Relaxed structures from a DFT study of gaseous ZnMe(OAc); name: (acetato)(methyl)zinc

They can include metastable forms and fragments. An ion may have rearranged or come apart. Learned potentials proposed many of the starting structures.

The neutral form of ZnMe(OAc) (3 C, 6 H, 2 O and 1 Zn atoms, singlet), relaxed in ωB97X-D3(BJ):
12
pbc="F F F"
Zn 0.763 0.625 0.548
C 2.077 1.708 1.476
H 2.785 2.148 0.77
H 2.642 1.096 2.184
H 1.596 2.515 2.032
O 0.37 -0.706 -0.96
C -0.843 -0.712 -0.589
C -1.862 -1.534 -1.321
O -1.183 0.007 0.4
H -1.392 -2.405 -1.775
H -2.286 -0.916 -2.118
H -2.668 -1.825 -0.649

The cation of ZnMe(OAc) (3 C, 6 H, 2 O and 1 Zn atoms, charge +1, doublet), relaxed in ωB97X-D3(BJ):
12
pbc="F F F"
Zn 0.782 0.544 0.441
C 2.169 1.8 1.581
H 2.739 2.161 0.725
H 2.592 0.998 2.186
H 1.441 2.466 2.042
O 0.401 -0.713 -1
C -0.817 -0.713 -0.601
C -1.859 -1.511 -1.305
O -1.107 0.017 0.409
H -1.414 -2.402 -1.742
H -2.256 -0.89 -2.114
H -2.67 -1.755 -0.623

The anion of ZnMe(OAc) (3 C, 6 H, 2 O and 1 Zn atoms, charge -1, doublet), relaxed in ωB97X-D3(BJ):
12
pbc="F F F"
Zn 1.008 -0.245 1.516
C 1.795 1.618 1.301
H 1.458 2.054 0.352
H 2.89 1.594 1.303
H 1.47 2.274 2.117
O 0.533 -1.154 -0.486
C -0.681 -0.866 -0.308
C -1.668 -1.193 -1.421
O -1.107 -0.306 0.734
H -1.401 -2.14 -1.895
H -1.609 -0.407 -2.18
H -2.687 -1.23 -1.034
